Relaxed point defects in SrGa4O7 (C2/c)

Each is one defect in a periodic cell, named by the atoms that it adds and removes. Nearby atoms may have rearranged, and its site needn't be the most stable one. Unless it was free, the lattice is the bulk crystal's, which may come from another functional.

F in place of one O atom (FGa32O55Sr8, charge +1), relaxed in r2SCAN:
96
Lattice="-1.5549 9.2149 5.4971 -1.5549 -9.2149 5.4971 11.9332 0 5.4912" pbc="T T T"
Sr -0.383 1.597 1.37
Ga 1.834 -0.837 1.621
O 3.584 -0.618 2.226
O 0.7 -0.395 2.997
O 0.61 2.401 3.503
Ga 3.981 -0.57 4.076
O 5.581 0.309 4.118
Ga 0.41 -5.175 4.182
O -1.182 -4.284 4.222
Ga 7.182 -0.566 4.158
Ga 0.432 4.048 4.213
Ga 1.043 0.834 4.344
O 3.761 -2.241 4.71
O 2.796 0.598 4.954
O 3.686 -5.06 5.196
O 10.468 -0.393 5.237
O 3.712 4.171 5.203
O -0.062 0.447 5.754
O 0.804 -5.247 6.045
O 7.58 -0.612 6.006
O 0.834 4.012 6.038
O -0.175 -2.339 6.288
O 6.597 2.206 6.275
O -0.147 6.816 6.29
Ga 2.606 -5.462 6.609
Ga 9.33 -0.831 6.611
Ga 2.611 3.788 6.619
O 4.792 -0.342 6.849
Ga 3.203 0.554 6.802
Ga -0.175 -3.98 6.947
Sr 4.786 -2.888 6.863
Ga 6.392 0.529 6.911
Sr -1.939 1.721 6.867
Sr 4.803 6.329 6.874
Ga -0.346 5.159 6.959
Ga 6.981 -5.425 7.114
Ga 0.261 -0.765 7.112
Ga 6.982 3.755 7.124
O 9.751 -2.393 7.442
O 3.01 2.224 7.445
O 2.992 -7.012 7.46
O 8.755 -5.194 7.699
O 2.017 -0.586 7.713
O 8.781 3.97 7.695
O 2.869 -4.169 7.909
O 9.672 0.394 7.962
O 2.92 5.031 7.954
O 5.88 -5.047 8.532
O -0.847 -0.403 8.517
O 5.903 4.157 8.539
O 0.059 -4.023 8.78
O 6.808 0.572 8.754
O 0.041 5.201 8.799
O 5.806 -2.237 9.033
O -0.923 2.378 9.041
O 5.839 6.976 9.021
Ga 1.843 -3.795 9.376
Ga 8.562 0.812 9.356
Ga 1.82 5.413 9.367
Ga 9.162 -5.165 9.523
O 10.776 4.925 9.493
Sr 4.019 -6.374 9.617
Sr -2.704 -1.697 9.633
Sr 10.762 -1.696 9.594
Ga 2.433 -0.557 9.558
O 4.029 0.322 9.615
Sr 4.02 2.87 9.616
Ga 9.181 4.04 9.559
Ga 5.623 -0.561 9.672
Ga 6.198 -3.8 9.857
Ga -0.506 0.815 9.872
Ga 6.215 5.414 9.864
O 9.004 -6.817 10.228
O 2.239 -2.232 10.198
O 8.969 2.375 10.191
O 7.994 5.202 10.434
O 7.979 -4.03 10.459
O 1.25 0.581 10.473
O 8.906 -0.406 10.712
O 5.161 -4.169 11.319
O -1.614 0.391 11.266
O 5.114 5.035 11.278
O 6.041 -0.586 11.516
O 5.033 2.226 11.784
Ga 7.796 -0.767 12.117
Ga 8.217 -3.986 12.293
Ga 1.66 0.529 12.319
Ga 8.384 5.161 12.274
F 9.989 -4.806 12.357
O 3.262 -0.339 12.38
Ga 4.853 0.553 12.424
O 9.986 4.283 12.351
O 8.227 -2.341 12.944
O 8.123 0.445 13.473
O 5.264 0.594 14.272
Ga 7.017 0.833 14.881

F in place of one O atom (FGa32O55Sr8, charge -1), loosely relaxed in r2SCAN:
96
Lattice="-1.5549 9.2149 5.4971 -1.5549 -9.2149 5.4971 11.9332 0 5.4912" pbc="T T T"
Sr -0.225 1.721 1.283
Ga 1.83 -0.711 1.631
O 3.625 -0.581 2.183
F 1.997 2.01 2.529
O 0.707 -0.234 3.001
Ga 3.97 -0.478 4.039
Sr -0.984 -1.667 4.115
Ga 7.211 -0.563 4.102
O -1.153 4.819 4.095
Ga 0.369 -5.134 4.195
O 5.609 0.331 4.169
Ga 1.095 1.201 4.218
Ga 0.348 3.678 4.265
O 3.689 -2.135 4.711
O 2.849 0.738 4.934
O 3.585 -4.932 5.266
O 3.631 4.213 5.315
O 0.055 0.414 5.678
O 6.549 -4.174 5.832
O 0.755 -5.21 6.03
O 7.658 -0.548 5.951
O 0.759 4.013 6.138
O -0.142 -2.431 6.35
O 6.567 2.258 6.294
O -0.159 6.894 6.361
Ga 9.414 -0.766 6.578
Ga 2.498 -5.465 6.661
Ga 2.513 3.785 6.705
Ga 3.218 0.585 6.769
Sr -1.812 1.72 6.821
Sr 4.637 -2.888 6.895
O 4.818 -0.301 6.926
Ga 6.438 0.55 6.854
Ga -0.41 5.212 6.949
Sr 4.683 6.313 6.892
Ga -0.41 -4.095 7.021
Ga 0.337 -0.807 7.029
Ga 6.909 -5.415 7.171
Ga 6.919 3.806 7.185
O 3.25 -6.965 7.348
O 9.779 -2.303 7.484
O 2.947 2.211 7.514
O 2.105 -0.65 7.668
O 8.646 -5.112 7.794
O 8.657 4.086 7.822
O 9.731 0.534 7.868
O 2.8 -4.247 8.031
O 2.844 5.031 8.041
O -0.755 -0.373 8.444
O 5.792 -5.079 8.588
O 5.793 4.136 8.598
O 6.886 0.513 8.7
O -0.054 5.308 8.817
O -0.07 -4.176 8.861
O 5.743 -2.281 9.035
O -0.87 2.431 9.019
O 5.757 6.939 9.046
Ga 8.633 0.804 9.316
Ga 1.675 -3.835 9.426
Ga 1.717 5.499 9.407
O 10.704 -4.267 9.515
Ga 2.46 -0.59 9.522
Ga 9.108 -5.158 9.637
Sr -2.562 -1.763 9.604
Ga 5.667 -0.572 9.608
Sr 3.893 -6.333 9.651
O 4.053 0.293 9.71
Sr 3.878 2.899 9.706
Ga 9.12 4.063 9.677
Ga -0.447 0.842 9.804
Ga 6.131 -3.828 9.917
Ga 6.135 5.391 9.928
O 9.019 -6.881 10.166
O 2.11 -2.231 10.192
O 8.94 2.35 10.225
O 1.315 0.622 10.417
O 7.874 -4.086 10.548
O 8.995 -0.457 10.638
O 7.887 5.176 10.559
O 8.983 8.748 10.649
O -1.59 0.347 11.135
O 5.027 -4.157 11.346
O 6.129 -0.574 11.452
O 5.053 2.236 11.784
Ga 7.891 -0.814 12.062
O 9.933 -4.973 12.263
Ga 4.895 0.528 12.343
Ga 1.709 0.553 12.271
O 9.933 4.31 12.298
Ga 8.336 -4.078 12.393
O 3.292 -0.362 12.427
Ga 8.333 5.199 12.419
O 8.272 -2.363 12.947
O 8.217 0.442 13.39
O 5.34 0.515 14.192
Ga 7.093 0.77 14.802

One interstitial H atom (Ga32HO56Sr8, charge +1), loosely relaxed in r2SCAN:
97
Lattice="-1.5549 9.2149 5.4971 -1.5549 -9.2149 5.4971 11.9332 0 5.4912" pbc="T T T"
Ga 1.686 -0.788 1.657
O 3.418 -0.519 2.306
O 0.534 -0.387 3.054
H 1.829 2.463 3.109
O 0.955 2.398 3.549
Ga 0.523 -5.162 4.119
Ga 3.928 -0.589 4.122
O 5.5 0.326 4.121
Ga 0.536 4.207 4.111
O -1.116 4.917 4.095
O -1.091 -4.289 4.191
Ga 7.093 -0.554 4.224
Ga 0.966 0.663 4.483
O 3.858 -2.291 4.687
O 2.698 0.479 5.059
O 3.781 4.099 5.083
O 10.316 -0.362 5.264
O -0.21 -8.722 5.857
O -0.196 0.515 5.851
O 0.948 4.1 5.923
O 0.957 -5.135 5.955
O 7.449 -0.662 6.082
O -0.219 -2.305 6.26
O 6.626 2.191 6.281
O -0.23 6.873 6.289
Ga 2.712 3.804 6.542
Ga 2.717 -5.39 6.557
Ga 9.22 -0.854 6.647
Ga -0.286 -4.023 6.792
Sr 4.966 -2.875 6.833
Sr 4.937 6.352 6.834
O -1.86 -4.959 6.947
O 4.734 -0.342 6.89
Ga 3.133 0.529 6.914
Sr 11.333 1.698 6.855
O -1.872 4.286 6.876
Ga -0.27 5.169 6.883
Ga 6.316 0.559 6.977
Ga 7.104 -5.455 7.077
Ga 7.09 3.761 7.07
Ga 0.117 -0.775 7.187
O 9.694 -2.429 7.424
O 3.019 2.249 7.428
O 2.919 -6.954 7.479
O 8.879 3.913 7.636
O 1.871 -0.539 7.794
O 3.077 -4.142 7.88
O 3.045 5.054 7.87
O 9.535 0.369 8.006
O 6.031 -4.996 8.486
O 6.013 4.219 8.477
O 0.211 -4.047 8.637
O -1.006 -0.444 8.59
O 0.182 5.147 8.705
O 6.663 -8.54 8.828
O 6.666 0.675 8.838
O 5.89 -2.19 9.043
O -0.977 2.353 9.038
O 5.874 7.03 9.033
Ga 1.965 -3.805 9.291
Ga 1.949 5.374 9.305
Ga 8.443 0.827 9.407
Ga 9.247 -5.166 9.494
Ga 9.219 4.033 9.491
Sr 4.17 -6.346 9.563
Sr 10.566 -1.745 9.63
Ga 2.32 -0.56 9.631
O 3.925 0.318 9.591
Sr 4.158 2.862 9.555
Ga 5.524 -0.558 9.717
Ga 6.331 -3.765 9.836
Ga 6.318 5.452 9.821
Ga -0.651 0.803 9.925
O 8.924 -6.803 10.18
O 2.265 -2.268 10.203
O 8.989 2.386 10.177
O 8.116 -3.96 10.407
O 8.103 5.254 10.381
O 1.092 0.519 10.543
O 2.266 4.108 10.625
O 8.75 -0.406 10.748
O 5.229 -4.218 11.226
O 5.255 5.002 11.237
O 5.878 -0.659 11.577
O 5.066 2.196 11.779
Ga 7.656 -0.866 12.143
Ga 8.463 5.154 12.234
Ga 8.469 -4.075 12.265
O 3.142 -0.305 12.37
Ga 1.535 0.563 12.374
Sr 9.809 1.736 12.431
Ga 4.743 0.561 12.468
O 8.133 -2.435 12.937
O 7.34 3.931 13.138
O 7.969 0.362 13.495
Ga 6.885 0.844 14.885
Sr 9.031 -1.714 15.139

One interstitial H atom (Ga32HO56Sr8, charge -1), loosely relaxed in r2SCAN:
97
Lattice="-1.5549 9.2149 5.4971 -1.5549 -9.2149 5.4971 11.9332 0 5.4912" pbc="T T T"
Ga 1.844 -0.881 1.635
O 3.598 -0.602 2.239
O 0.78 -0.458 3.061
O 0.598 2.323 3.515
O 5.55 0.421 3.923
Ga 0.41 -5.213 4.128
Sr -1.088 -1.752 4.105
Ga 3.99 -0.517 4.112
Ga 0.399 4.006 4.135
Ga 7.179 -0.39 4.187
O -1.182 -4.323 4.259
Ga 1.065 0.799 4.393
O 3.75 -2.207 4.695
O 2.813 0.629 5.021
O 3.685 -4.998 5.204
O 10.439 -0.477 5.157
O 3.665 4.205 5.2
O -0.039 0.354 5.79
O 7.697 -0.032 5.914
O 0.819 -5.248 5.995
H 8.283 -2.345 6.047
O 0.819 3.934 5.993
O -0.119 -2.427 6.307
O 0.009 6.756 6.262
O 6.243 2.427 6.435
Ga 9.29 -1.102 6.508
Ga 2.575 -5.403 6.602
Ga 2.577 3.779 6.606
O 4.841 -0.302 6.74
Ga -0.382 -4.115 6.88
Sr 4.752 -2.873 6.862
Ga 3.225 0.559 6.897
Ga 6.38 0.702 6.938
Sr -1.904 1.627 6.859
Sr 11.447 1.561 6.875
Ga -0.356 5.104 6.891
Sr 4.749 6.385 6.943
O -1.905 4.126 6.989
Ga 6.983 -5.389 7.124
Ga 0.284 -0.869 7.151
Ga 6.899 3.94 7.189
O 10.399 -2.42 7.342
O 2.992 -6.948 7.454
O 2.978 2.241 7.491
O 8.707 3.974 7.715
O 8.73 -5.09 7.754
O 2.037 -0.617 7.76
O 9.658 0.14 7.929
O 2.883 5.034 7.942
O 2.888 -4.165 7.955
O -0.845 -0.475 8.545
O 5.886 -5.042 8.562
O 5.876 4.439 8.608
O 0.027 -4.048 8.749
O 6.817 0.616 8.77
O 0.034 5.181 8.759
O 5.859 -2.221 8.993
O -0.931 2.315 9.044
O 5.727 7.122 9.094
Ga 8.612 0.678 9.318
Ga 1.773 -3.77 9.364
Ga 1.788 5.442 9.352
O 4.044 0.345 9.46
Sr 3.969 -6.263 9.629
Ga 9.149 -5.182 9.587
Ga 2.44 -0.532 9.639
Ga 5.633 -0.55 9.638
Sr 4.077 2.998 9.599
Ga 9.144 3.949 9.552
Sr -2.73 -1.774 9.669
O 10.722 4.878 9.709
Ga 6.21 -3.774 9.88
Ga -0.536 0.761 9.898
Ga 6.24 5.637 10.048
O 9.101 2.24 10.12
O 8.978 -6.871 10.189
O 2.206 -2.224 10.218
O 7.958 -4.047 10.501
O 1.221 0.594 10.509
O 7.968 5.012 10.515
O 8.899 -0.534 10.694
O 5.093 -4.065 11.298
O -1.66 0.34 11.284
O 4.998 5.008 11.272
O 6.038 -0.593 11.476
O 5.098 2.261 11.739
Ga 7.788 -0.861 12.109
O 3.269 -0.28 12.174
Ga 8.361 -4.092 12.343
Ga 8.488 5.12 12.325
Ga 1.663 0.58 12.376
Ga 4.871 0.585 12.361
O 9.945 -4.995 12.469
O 8.148 -2.418 12.986
O 8.116 0.411 13.414
O 5.27 0.651 14.18
Ga 7.018 0.779 14.844

Fe in place of one Ga atom (FeGa31O56Sr8, charge +1, atomic moments summing to 3.8 μB), loosely relaxed in r2SCAN:
96
Lattice="-1.5549 9.2149 5.4971 -1.5549 -9.2149 5.4971 11.9332 0 5.4912" pbc="T T T"
Ga 1.681 -0.755 1.691
O 3.378 -0.48 2.387
O 0.51 -0.367 3.137
O 0.73 2.321 3.534
O -1.068 -4.295 4.046
O -1.034 4.897 4.025
Ga 0.529 -5.18 4.137
O 5.48 0.333 4.053
Ga 0.583 4.075 4.144
Ga 7.068 -0.562 4.201
Ga 3.87 -0.513 4.232
Fe 0.9 0.81 4.443
O 3.774 -2.24 4.735
O 2.6 0.583 5.141
O 10.303 -0.367 5.25
O 3.845 4.128 5.169
O -0.133 0.331 5.786
O -0.235 -8.744 5.86
O 0.991 -5.139 5.955
O 0.985 4.108 5.963
O 7.436 -0.671 6.06
O -0.223 -2.375 6.306
O 6.664 2.194 6.268
O -0.291 6.891 6.376
Ga 2.741 -5.399 6.576
Ga 9.213 -0.853 6.64
Ga 2.737 3.832 6.598
O -1.844 -4.964 6.8
Sr 4.973 -2.899 6.811
O 4.705 -0.307 6.756
O -1.842 4.261 6.779
Sr 4.976 6.317 6.829
Ga -0.245 -4.088 6.873
Ga 6.31 0.563 6.941
Sr 11.345 1.742 6.869
Ga -0.258 5.159 6.903
Ga 3.115 0.561 7.015
Ga 7.142 -5.464 7.06
Ga 7.142 3.763 7.061
Ga 0.144 -0.877 7.245
O 9.703 -2.422 7.428
O 3.041 -6.951 7.464
O 3.014 2.287 7.505
O 8.924 3.928 7.635
O 3.096 -4.157 7.914
O 1.856 -0.533 7.86
O 3.071 5.091 7.92
O 9.535 0.37 7.995
O 6.071 -4.992 8.466
O 6.06 4.226 8.464
O -1.019 -0.451 8.584
O 0.234 -4.1 8.693
O 0.204 5.109 8.715
O 6.668 0.662 8.803
O 5.879 -2.188 9.012
O -1.001 2.33 9.048
O 5.878 7.024 9.025
Ga 1.986 -3.835 9.328
Ga 1.948 5.417 9.335
Ga 8.446 0.84 9.389
Ga 9.261 -5.168 9.49
O 3.927 0.318 9.489
Ga 9.282 4.04 9.5
Sr 4.201 -6.319 9.56
Sr 4.186 2.919 9.58
Sr 10.559 -1.777 9.669
Ga 2.33 -0.562 9.711
Ga 5.528 -0.556 9.689
Ga 6.366 -3.755 9.809
Ga 6.373 5.456 9.811
Ga -0.657 0.784 9.939
O 8.888 -6.793 10.174
O 2.273 -2.285 10.225
O 8.966 2.398 10.177
O 8.153 -3.914 10.38
O 8.163 5.288 10.373
O 1.062 0.484 10.599
O 2.306 4.174 10.668
O 8.764 -0.371 10.76
O 5.281 -4.222 11.209
O 5.289 4.985 11.209
O 5.877 -0.665 11.549
O 5.094 2.184 11.766
Ga 7.654 -0.853 12.141
Ga 8.501 5.161 12.245
Ga 8.501 -4.053 12.25
O 3.143 -0.324 12.28
Ga 1.532 0.543 12.439
Ga 4.74 0.553 12.446
Sr 9.784 1.73 12.431
O 8.156 -2.417 12.93
O 7.374 3.916 13.118
O 7.948 0.383 13.488
O 5.087 0.662 14.304
Ga 6.861 0.848 14.886
Sr 9.021 -1.744 15.164

Fe in place of one Ga atom (FeGa31O56Sr8, atomic moments summing to 4.8 μB), loosely relaxed in r2SCAN:
96
Lattice="-1.5549 9.2149 5.4971 -1.5549 -9.2149 5.4971 11.9332 0 5.4912" pbc="T T T"
Sr -0.308 1.732 1.343
Ga 1.877 -0.835 1.605
O 3.642 -0.632 2.2
O 0.765 -0.407 3.002
O 0.616 2.423 3.531
Sr -1.085 -1.724 4.094
Ga 4.036 -0.561 4.052
Ga 7.234 -0.56 4.116
Ga 0.37 -5.166 4.199
O 5.628 0.327 4.15
Ga 0.359 4.079 4.198
Fe 1.092 0.846 4.356
O 3.746 -2.216 4.703
O 2.899 0.639 4.949
O 3.613 -5.014 5.235
O 10.531 -0.424 5.176
O 3.608 4.201 5.231
O -0.005 0.409 5.781
O 7.664 -0.555 5.96
O 0.744 -5.249 6.06
O 0.741 3.96 6.055
O -0.109 -2.393 6.28
O 6.571 2.244 6.272
O -0.101 6.813 6.28
Ga 2.517 -5.446 6.636
Ga 9.412 -0.794 6.583
Ga 2.515 3.764 6.633
Ga 3.259 0.552 6.8
Sr -1.863 1.739 6.844
Ga -0.405 -4.044 6.946
Sr 4.701 -2.896 6.891
O 4.847 -0.345 6.917
Ga 6.45 0.547 6.858
Ga -0.405 5.167 6.948
Sr 4.698 6.319 6.891
Ga 6.918 -5.41 7.137
Ga 0.315 -0.835 7.12
Ga 6.92 3.805 7.135
O 9.772 -2.358 7.437
O 2.956 -7.009 7.457
O 2.966 2.206 7.454
O 8.676 -5.154 7.736
O 2.09 -0.636 7.689
O 8.681 4.056 7.733
O 9.753 0.441 7.923
O 2.835 -4.21 7.983
O 2.834 5.001 7.979
O 5.797 -5.047 8.54
O -0.773 -0.42 8.532
O 5.803 4.167 8.54
O 6.886 0.553 8.704
O -0.032 -3.95 8.807
O -0.029 5.245 8.807
O 5.788 -2.25 9.023
O -0.907 2.393 9.041
O 5.79 6.959 9.022
Ga 8.633 0.806 9.328
Ga 1.743 -3.773 9.385
Ga 1.744 5.436 9.384
Ga 2.474 -0.559 9.544
Sr 3.913 -6.335 9.643
Ga 9.108 -5.157 9.568
Sr -2.645 -1.718 9.598
Ga 5.671 -0.549 9.6
O 4.061 0.337 9.634
Sr 3.922 2.884 9.638
Ga 9.106 4.058 9.566
O 10.708 -4.28 9.652
O 10.694 4.956 9.668
Ga 6.137 -3.811 9.883
Ga -0.454 0.83 9.86
Ga 6.138 5.399 9.886
O 8.986 -6.846 10.183
O 2.186 -2.211 10.204
O 8.989 2.369 10.185
O 1.317 0.638 10.438
O 7.897 -4.051 10.483
O 7.894 5.156 10.488
O 8.973 -0.433 10.669
O 5.02 -4.179 11.288
O -1.553 0.41 11.265
O 5.018 5.034 11.288
O 6.102 -0.551 11.448
O 5.021 2.243 11.771
Ga 7.851 -0.794 12.075
Ga 8.329 -4.042 12.316
Ga 1.694 0.556 12.293
Ga 8.333 5.167 12.319
O 9.928 -4.916 12.402
O 3.281 -0.339 12.386
Ga 4.893 0.545 12.357
O 9.93 4.286 12.405
O 8.203 -2.355 12.937
O 8.196 0.442 13.417
O 5.327 0.544 14.201
Ga 7.074 0.805 14.824

Fe in place of one Ga atom (FeGa31O56Sr8, charge +2, atomic moments summing to 2.9 μB), relaxed in r2SCAN:
96
Lattice="-1.5549 9.2149 5.4971 -1.5549 -9.2149 5.4971 11.9332 0 5.4912" pbc="T T T"
Ga 1.75 -0.74 1.672
O 3.395 -0.467 2.44
O 0.613 -0.307 3.214
O 0.62 2.27 3.621
O 5.489 0.32 3.967
Ga 0.535 -5.168 4.115
O -1.074 -4.295 4.132
Ga 0.552 4.097 4.126
O -1.061 4.913 4.097
Ga 7.084 -0.561 4.189
Ga 3.911 -0.537 4.308
Fe 0.939 0.803 4.498
O 3.774 -2.269 4.742
O 10.267 -0.359 5.231
O 2.495 0.462 5.195
O 3.851 4.085 5.153
O -0.055 0.429 5.841
O -0.256 -8.727 5.883
O 1.006 -5.113 5.936
O 0.989 4.122 5.94
O 7.423 -0.682 6.047
O 6.689 2.188 6.244
O -0.245 -2.333 6.309
O -0.321 6.92 6.41
Ga 2.749 -5.383 6.571
Ga 9.203 -0.859 6.633
O 4.687 -0.277 6.607
Ga 2.737 3.813 6.58
Ga -0.239 -4.07 6.838
Sr 4.99 -2.939 6.793
O -1.847 4.28 6.845
Sr 4.994 6.278 6.822
O -1.84 -4.95 6.889
Ga 6.312 0.565 6.911
Sr 11.306 1.762 6.855
Ga -0.254 5.168 6.886
Ga 7.165 -5.473 7.033
Ga 7.165 3.757 7.035
Ga 0.146 -0.882 7.305
Ga 3.182 0.499 7.302
O 9.692 -2.424 7.425
O 3.056 -6.923 7.477
O 3.009 2.27 7.498
O 8.943 3.917 7.618
O 3.105 -4.148 7.916
O 3.084 5.059 7.916
O 1.83 -0.583 7.96
O 9.545 0.353 7.995
O 6.103 -4.985 8.44
O 6.085 4.235 8.437
O -1.059 -0.424 8.586
O 0.239 -4.139 8.668
O 0.212 5.111 8.698
O 6.656 0.66 8.774
O 5.891 -2.186 8.979
O 5.887 7.033 8.998
O -1.023 2.336 9.052
Ga 1.985 -3.86 9.329
O 3.905 0.262 9.324
Ga 1.951 5.397 9.322
Ga 8.441 0.844 9.373
Sr 4.239 -6.299 9.543
Ga 9.259 -5.166 9.476
Ga 9.266 4.042 9.484
Sr 4.206 2.965 9.561
Sr 10.514 -1.804 9.67
Ga 5.54 -0.565 9.67
Ga 6.386 -3.747 9.787
Ga 6.387 5.468 9.787
Ga 2.316 -0.588 9.852
Ga -0.677 0.801 9.952
O 8.866 -6.785 10.163
O 8.96 2.401 10.164
O 2.254 -2.332 10.269
O 8.173 -3.897 10.37
O 8.167 5.3 10.361
O 8.759 -0.365 10.746
O 1.019 0.475 10.655
O 2.327 4.171 10.668
O 5.306 -4.223 11.185
O 5.31 4.979 11.183
O 5.867 -0.663 11.519
O 5.109 2.182 11.727
Ga 7.648 -0.856 12.124
O 3.142 -0.292 12.124
Ga 8.505 -4.045 12.242
Ga 8.496 5.168 12.228
Ga 4.746 0.562 12.423
Ga 1.545 0.565 12.499
Sr 9.725 1.769 12.455
O 8.141 -2.415 12.923
O 7.396 3.901 13.103
O 7.914 0.384 13.47
O 5.066 0.677 14.277
Ga 6.841 0.859 14.869
Sr 8.985 -1.734 15.169

Fe in place of one Ga atom (FeGa31O56Sr8, charge -1, atomic moments summing to 3.9 μB), loosely relaxed in r2SCAN:
96
Lattice="-1.5549 9.2149 5.4971 -1.5549 -9.2149 5.4971 11.9332 0 5.4912" pbc="T T T"
Sr -0.197 1.704 1.346
Ga 1.93 -0.863 1.598
O 0.836 -0.38 2.94
O 1.478 -3.947 3.341
O 0.652 2.548 3.435
Ga 4.054 -0.569 3.995
Sr -0.924 -1.654 4.08
Ga 7.284 -0.578 4.085
O 5.684 0.291 4.127
Ga 0.325 -5.172 4.212
Ga 0.319 4.118 4.209
Fe 1.062 1.024 4.413
O 3.807 -2.232 4.67
O 3.013 0.664 4.897
O 3.55 -5.023 5.244
O 3.52 4.215 5.234
O 0.015 0.373 5.824
O 6.521 -4.151 5.852
O 7.74 -0.534 5.92
O 0.678 -5.3 6.078
O 0.662 3.906 6.074
O -0.031 -2.439 6.275
O 6.542 2.254 6.29
O -0.008 6.766 6.252
Ga 2.46 -5.48 6.643
Ga 9.485 -0.774 6.56
Ga 2.447 3.707 6.633
Ga 3.309 0.535 6.72
Ga 6.502 0.534 6.833
Sr -1.778 1.743 6.819
Sr 4.622 -2.89 6.915
Sr 4.607 6.327 6.921
Ga -0.448 -4.055 6.957
O 4.908 -0.349 6.953
Ga -0.431 5.17 6.972
Ga 0.387 -0.869 7.105
Ga 6.865 -5.397 7.191
Ga 6.863 3.807 7.183
O 2.966 -7.041 7.432
O 9.845 -2.319 7.448
O 2.977 2.166 7.447
O 2.184 -0.687 7.647
O 2.186 8.51 7.626
O 8.605 -5.089 7.818
O 8.605 4.121 7.804
O 9.797 0.496 7.872
O 2.756 -4.241 7.984
O 2.769 4.942 7.983
O 5.72 -5.092 8.597
O -0.659 -0.459 8.551
O 5.753 4.115 8.613
O 6.962 0.507 8.668
O -0.102 -3.866 8.823
O 5.737 -2.283 9.043
O -0.859 2.404 9.039
O 5.789 6.924 9.023
Ga 8.697 0.798 9.304
Ga 1.684 -3.757 9.389
Ga 1.709 5.431 9.394
Ga 2.536 -0.564 9.499
O 10.676 -4.262 9.644
Sr -2.556 -1.712 9.589
Ga 5.714 -0.557 9.565
Ga 9.068 4.071 9.628
Sr 3.81 -6.387 9.675
Ga 9.071 -5.14 9.652
O 4.119 0.329 9.652
Sr 3.862 2.852 9.663
O 10.645 4.987 9.674
Ga -0.377 0.833 9.835
Ga 6.052 -3.838 9.928
Ga 6.091 5.38 9.933
O 9.033 -6.862 10.188
O 2.219 -2.205 10.181
O 9.018 2.359 10.188
O 1.41 0.666 10.394
O 7.802 -4.095 10.549
O 9.046 -0.446 10.635
O 7.832 5.119 10.571
O 9.048 8.771 10.64
O -1.461 0.376 11.227
O 4.941 -4.162 11.352
O 6.189 -0.507 11.402
O 4.999 2.264 11.798
Ga 7.925 -0.772 12.048
Ga 1.751 0.534 12.255
Ga 4.949 0.54 12.33
O 9.876 -4.902 12.354
Ga 8.279 -4.028 12.369
O 3.349 -0.343 12.365
O 9.898 4.292 12.425
Ga 8.298 5.181 12.398
O 8.241 -2.323 12.944
O 8.274 0.475 13.386
O 5.415 0.487 14.162
Ga 7.147 0.8 14.801

Fe in place of one Ga atom (FeGa31O56Sr8, charge -2, atomic moments summing to 1.4 μB), loosely relaxed in r2SCAN:
96
Lattice="-1.5549 9.2149 5.4971 -1.5549 -9.2149 5.4971 11.9332 0 5.4912" pbc="T T T"
Sr -0.272 1.719 1.36
Ga 1.906 -0.781 1.585
O 0.773 -0.283 2.895
O 0.069 2.346 3.652
Sr -0.93 -1.652 4.042
Ga 4.034 -0.61 4.018
Ga 7.232 -0.537 4.047
O 5.615 0.324 4.108
Ga 0.37 -5.161 4.182
Ga 0.255 4.038 4.187
Fe 1.054 0.939 4.403
O 3.912 -2.301 4.65
O 2.824 0.404 4.961
O 3.594 -5.064 5.237
O 3.582 4.137 5.229
O 6.549 -4.159 5.831
O 7.678 -0.546 5.895
O 0.732 -5.24 6.05
O 0.712 3.984 6.046
O 0.209 0.644 6.09
O -0.091 -2.345 6.286
O 6.556 2.238 6.285
O -0.068 6.85 6.261
Ga 9.422 -0.774 6.534
Ga 2.496 -5.478 6.646
Ga 2.466 3.658 6.613
Ga 3.225 0.457 6.768
Ga 6.465 0.521 6.847
Sr -1.774 1.819 6.766
Ga -0.418 -4.009 6.919
Sr 4.66 -2.902 6.911
O 4.873 -0.359 6.935
Ga -0.4 5.217 6.938
Sr 4.637 6.267 6.931
Ga 6.908 -5.417 7.152
Ga 0.394 -0.807 7.168
Ga 6.892 3.798 7.156
O 9.801 -2.308 7.445
O 2.995 2.123 7.442
O 2.955 -7.038 7.467
O 2.146 8.517 7.65
O 2.198 -0.79 7.747
O 8.641 4.126 7.748
O 8.659 -5.107 7.76
O 9.716 0.513 7.83
O 2.816 -4.246 7.998
O 2.819 4.881 7.975
O 5.782 -5.092 8.567
O -0.655 -0.524 8.644
O 5.778 4.153 8.574
O 6.935 0.506 8.68
O -0.049 -4.063 8.79
O -0.034 5.292 8.814
O 5.771 -2.287 9.027
O -0.835 2.412 9.006
O 5.773 6.954 9.007
Ga 8.68 0.849 9.294
Ga 1.709 -3.817 9.403
Ga 1.756 5.384 9.378
Ga 9.12 -5.134 9.592
Sr -2.604 -1.691 9.591
Ga 2.527 -0.619 9.59
Ga 5.726 -0.577 9.596
Sr 3.901 2.84 9.628
Ga 9.074 4.101 9.579
Sr 3.901 -6.355 9.651
O 10.716 -4.245 9.676
O 10.641 5.026 9.694
O 4.119 0.281 9.757
Ga -0.381 0.849 9.842
Ga 6.112 -3.842 9.902
Ga 6.1 5.415 9.911
O 9.016 -6.84 10.169
O 2.188 -2.27 10.247
O 8.864 2.419 10.198
O 1.4 0.639 10.444
O 7.873 -4.058 10.498
O 7.859 5.201 10.512
O 9.111 -0.376 10.633
O 9 8.78 10.626
O -1.486 0.479 11.244
O 4.979 -4.183 11.307
O 6.22 -0.53 11.425
O 5.011 2.248 11.763
Ga 7.978 -0.743 12.04
Ga 8.323 -4.018 12.325
Ga 1.745 0.53 12.309
Ga 4.934 0.523 12.297
Ga 8.318 5.207 12.336
O 9.918 -4.897 12.395
O 3.337 -0.367 12.438
O 9.924 4.343 12.433
O 8.297 -2.311 12.904
O 8.292 0.493 13.392
O 5.384 0.53 14.149
Ga 7.129 0.816 14.784
